Relaxed crystal structures

CsAgGeF6 (P312), relaxed in r2SCAN:
{"group": "P312", "cell": {"a": 5.899, "c": 5.984}, "sites": [["Cs", "1a", 0, 0, 0], ["Ag", "1d", "1/3", "2/3", 0.5], ["Ge", "1f", "2/3", "1/3", 0.5], ["F", "6l", 0.4198, 0.0793, 0.6738]]}

CsRbAgF6 (I-4m2), relaxed in r2SCAN:
{"group": "I-4m2", "cell": {"a": 6.108, "c": 9.309}, "sites": [["Cs", "2c", 0, 0.5, 0.25], ["Rb", "2d", 0, 0.5, 0.75], ["Ag", "2a", 0, 0, 0], ["F", "8g", 0.223, 0.223, 0], ["F", "4e", 0, 0, 0.225]]}

CsRbAgF6 (I-4m2), relaxed in r2SCANh:
{"group": "I-4m2", "cell": {"a": 6.098, "c": 9.31}, "sites": [["Cs", "2c", 0, 0.5, 0.25], ["Rb", "2d", 0, 0.5, 0.75], ["Ag", "2a", 0, 0, 0], ["F", "8g", 0.2218, 0.2218, 0], ["F", "4e", 0, 0, 0.2237]]}

CsAgF4 (I4/mcm), relaxed in r2SCANh:
{"group": "I4/mcm", "cell": {"a": 6.192, "c": 12.877}, "sites": [["Cs", "4a", 0, 0, 0.25], ["Ag", "4d", 0, 0.5, 0], ["F", "16l", 0.1554, 0.6554, 0.1038]]}

Cs2RbAgF6 (Fm-3m), relaxed in r2SCANh:
{"group": "Fm-3m", "cell": {"a": 9.38}, "sites": [["Cs", "8c", 0.25, 0.25, 0.25], ["Rb", "4b", 0.5, 0.5, 0.5], ["Ag", "4a", 0, 0, 0], ["F", "24e", 0.2199, 0, 0]]}

Cs2AgF6 (I4/mmm), relaxed in r2SCANh:
{"group": "I4/mmm", "cell": {"a": 6.244, "c": 9.496}, "sites": [["Cs", "4d", 0, 0.5, 0.25], ["Ag", "2a", 0, 0, 0], ["F", "8h", 0.2167, 0.2167, 0], ["F", "4e", 0, 0, 0.2195]]}

CsRbAgF6 (Cm), relaxed in r2SCAN:
{"group": "Cm", "cell": {"a": 10.814, "b": 6.015, "c": 4.929, "beta": 89.92}, "sites": [["Cs", "2a", 0.335, 0, 0.715], ["Rb", "2a", 0.6776, 0, 0.29], ["Ag", "2a", 0.0055, 0, 0.0115], ["F", "2a", 0.1719, 0, 0.2307], ["F", "2a", 0.8354, 0, 0.8003], ["F", "4b", 0.9347, 0.2303, 0.2348], ["F", "4b", 0.078, 0.2322, 0.7924]]}

CsKAgF6 (Cm), relaxed in r2SCAN:
{"group": "Cm", "cell": {"a": 10.717, "b": 5.926, "c": 4.94, "beta": 89.94}, "sites": [["Cs", "2a", 0.335, 0, 0.715], ["K", "2a", 0.6782, 0, 0.2588], ["Ag", "2a", 0.0059, 0, 0.0186], ["F", "2a", 0.1735, 0, 0.2364], ["F", "2a", 0.8329, 0, 0.8124], ["F", "4b", 0.935, 0.2335, 0.242], ["F", "4b", 0.0793, 0.2364, 0.8015]]}

CsAg2F7 (Pbcn), relaxed in r2SCAN:
{"group": "Pbcn", "cell": {"a": 10.761, "b": 10.569, "c": 6.645}, "sites": [["Cs", "4c", 0, 0.2386, 0.25], ["Ag", "8d", 0.1693, 0.8729, 0.2351], ["F", "4c", 0, 0.7873, 0.25], ["F", "8d", 0.1119, -0.0086, 0.4317], ["F", "8d", 0.2278, 0.752, 0.04], ["F", "8d", 0.326, 0.9536, 0.2276]]}
